Relaxed point defects in Nb2N (P-31m)

Each is one defect in a periodic cell, named by the atoms that it adds and removes. Nearby atoms may have rearranged, and its site needn't be the most stable one. Unless it was free, the lattice is the bulk crystal's, which may come from another functional.

Pt in place of one Nb atom (N24Nb47Pt), relaxed in r2SCAN:
72
Lattice="0 0 -9.9544 -5.303 -9.185 0 -5.303 9.185 0" pbc="T T T"
N -7.954 -4.589 -9.938
N -5.336 0 -9.926
N -7.954 4.589 -9.938
Pt -8.616 0 -9.143
Nb -6.162 -7.682 -8.721
Nb -6.163 -4.611 -8.726
Nb -3.521 -3.066 -8.711
Nb -8.807 -2.995 -8.721
Nb -6.23 -1.526 -8.665
Nb -3.557 0 -8.728
Nb -6.23 1.526 -8.665
Nb -8.807 2.995 -8.721
Nb -3.521 3.066 -8.711
Nb -6.163 4.611 -8.726
Nb -6.162 7.682 -8.721
N -5.284 -6.153 -7.469
N -5.284 -3.08 -7.466
N -2.643 -1.523 -7.481
N -2.643 1.523 -7.481
N -5.284 3.08 -7.466
N -5.284 6.153 -7.469
N -7.901 -1.652 -7.333
N -7.901 1.652 -7.333
Nb -7.057 0 -6.27
Nb -7.05 -6.146 -6.21
Nb -4.404 -4.614 -6.221
Nb -7.011 -3.122 -6.159
Nb -9.662 -1.527 -6.188
Nb -4.408 -1.534 -6.215
Nb -1.753 0 -6.224
Nb -9.662 1.527 -6.188
Nb -4.408 1.534 -6.215
Nb -7.011 3.122 -6.159
Nb -4.404 4.614 -6.221
Nb -7.05 6.146 -6.21
N -2.649 -4.567 -4.958
N -10.604 0 -4.968
N -5.323 0 -4.991
N -2.649 4.567 -4.958
Nb -6.217 -1.545 -3.769
Nb -6.217 1.545 -3.769
Nb -3.551 -6.118 -3.733
Nb -6.202 -4.618 -3.712
Nb -3.562 -3.059 -3.745
Nb -0.903 -1.523 -3.74
Nb -8.854 0 -3.709
Nb -3.569 0 -3.746
Nb -0.903 1.523 -3.74
Nb -3.562 3.059 -3.745
Nb -6.202 4.618 -3.712
Nb -3.551 6.118 -3.733
N -5.317 -6.139 -2.479
N -5.314 -3.067 -2.495
N -7.969 -1.546 -2.478
N -2.692 -1.536 -2.502
N -7.969 1.546 -2.478
N -2.692 1.536 -2.502
N -5.314 3.067 -2.495
N -5.317 6.139 -2.479
Nb -7.001 0 -1.303
Nb -1.871 0 -1.251
Nb -4.448 -7.668 -1.224
Nb -4.423 -4.601 -1.219
Nb -7.087 -3.081 -1.248
Nb -1.786 -3.05 -1.238
Nb -4.453 -1.557 -1.219
Nb -4.453 1.557 -1.219
Nb -7.087 3.081 -1.248
Nb -1.786 3.05 -1.238
Nb -4.423 4.601 -1.219
Nb -4.448 7.668 -1.224
N -0.156 0 -0.09
